Relaxed surfaces of ZnMoO4 (P2/c)

Miller indices refer to the conventional cell with roughly a = 4.7 Å, b = 5.7 Å, c = 4.9 Å, beta = 90.3°. A slab's termination, or an adsorbate's site, needn't be the most stable one. Unless it was free, the lattice is the bulk crystal's, which may come from another functional.

A (010) slab (4 Mo, 16 O and 4 Zn atoms), relaxed in r2SCAN:
24
Lattice="4.6768 0 0 -0.0108 4.8692 0 0 0 24.6483" pbc="T T F"
O 3.543 2.763 7.272
O 1.118 4.541 7.272
Zn 2.336 1.217 7.867
Mo -0.008 3.652 8.297
O 3.641 0.246 8.864
O 1.03 2.188 8.864
O 3.646 2.7 10.042
O 1.015 4.604 10.042
Mo -0.003 1.217 10.559
Zn 2.33 3.652 11.223
O 3.485 0.45 11.628
O 1.186 1.985 11.628
O 3.48 2.884 13.02
O 1.181 4.42 13.02
Zn 2.336 1.217 13.425
Mo -0.008 3.652 14.089
O 3.651 0.265 14.606
O 1.02 2.169 14.606
O 3.636 2.681 15.784
O 1.025 4.623 15.784
Mo -0.003 1.217 16.351
Zn 2.33 3.652 16.781
O 3.548 0.329 17.377
O 1.123 2.106 17.377

A (111) slab (8 Mo, 32 O and 8 Zn atoms), relaxed in r2SCAN:
48
Lattice="6.7589 0 0 3.2435 6.6573 0 0 0 26.425" pbc="T T F"
O 9.257 5.495 7.12
O 2.653 2.047 7.873
O 4.748 3.856 8.093
O 5.932 1.474 8.354
Mo 4.241 2.278 8.65
Mo 9.069 5.974 8.715
O 7.284 6.604 8.757
Zn 1.032 1.841 8.883
Zn 5.731 5.46 8.862
O 4.138 6.471 9.243
O 8.914 4.446 9.599
O 6.245 4.124 10.237
O 3.936 2.382 10.387
O 1.215 1.992 10.867
O 5.849 0.233 11.055
Zn 2.46 3.781 11.448
Mo 0.792 0.409 11.646
O 5.915 6.526 11.556
O 4.062 5.014 11.805
Zn 4.225 1.056 11.93
Mo 5.927 4.433 11.924
O 7.701 4.669 12.447
O 5.591 2.83 12.624
O 2.907 2.512 13.058
O 0.609 0.735 13.367
O 4.683 0.417 13.801
O 5.817 5.235 13.978
Zn 6.049 2.191 14.495
Mo 7.591 5.471 14.501
O 2.697 4.89 14.62
Mo 2.723 2.838 14.779
O 7.603 3.379 14.869
Zn 4.299 6.123 14.977
O 4.425 3.014 15.37
O 2.301 1.255 15.558
O 6.338 0.865 16.038
O 7.273 5.781 16.188
O 4.604 5.458 16.826
O 2.621 3.433 17.182
Zn 2.484 1.406 17.542
Zn 7.787 4.444 17.563
O 6.234 3.301 17.668
Mo 4.448 3.93 17.71
Mo 6.033 0.969 17.775
O 4.342 1.773 18.071
O 8.77 6.049 18.332
O 0.862 1.2 18.552
O 4.261 4.409 19.305

A (120) slab (10 Mo, 40 O and 10 Zn atoms), relaxed in r2SCAN:
60
Lattice="4.8692 0 0 0.0207 10.9753 0 0 0 26.8578" pbc="T T F"
O 3.053 9.751 7.035
O 2.971 3.892 7.067
O 0.83 7.995 7.102
Zn 3.886 0.182 7.917
Mo 1.771 9.014 8.051
O 4.412 1.917 8.395
O 0.75 10.45 8.541
Mo 3.647 3.629 8.574
O 0.243 4.627 8.662
O 2.413 8.07 9.446
Zn 1.136 1.226 9.587
O 2.09 2.876 9.648
O 2.763 5.154 9.653
O 3.025 10.909 9.812
Zn 3.657 6.798 10.224
Mo 1.23 4.467 10.618
O 4.641 3.4 10.844
O 0.539 6.157 10.859
O 4.586 8.825 10.925
O 0.338 0.56 11.244
Mo 3.722 10.314 11.337
Zn 1.249 7.938 11.892
O 2.717 1.196 12.22
O 2.014 4.124 12.191
O 2.948 6.911 12.192
O 2.215 9.721 12.199
Zn 3.643 2.96 12.508
Mo 1.208 0.628 13.105
O 4.585 10.419 13.251
O 4.441 4.822 13.383
O 0.438 2.167 13.475
O 0.315 7.546 13.607
Mo 3.672 6.362 13.753
Zn 1.237 4.03 14.35
O 2.162 5.794 14.638
O 1.932 0.078 14.666
O 2.865 2.865 14.666
O 2.685 8.244 14.659
Zn 3.651 10.027 14.966
Mo 1.178 7.651 15.521
O 4.542 6.429 15.614
O 0.314 9.139 15.933
O 4.341 0.832 15.999
O 0.239 3.59 16.013
Mo 3.65 2.523 16.24
Zn 1.222 0.192 16.634
O 1.875 7.056 17.046
O 2.117 1.835 17.205
O 2.79 4.114 17.21
Zn 3.744 5.764 17.271
O 2.488 9.895 17.412
O 4.637 2.362 18.196
Mo 1.233 3.361 18.284
O 4.15 7.515 18.317
O 0.468 5.073 18.463
Mo 3.129 8.951 18.806
Zn 0.994 6.807 18.94
O 1.908 3.098 19.791
O 1.847 8.213 19.823
O 4.07 9.97 19.756
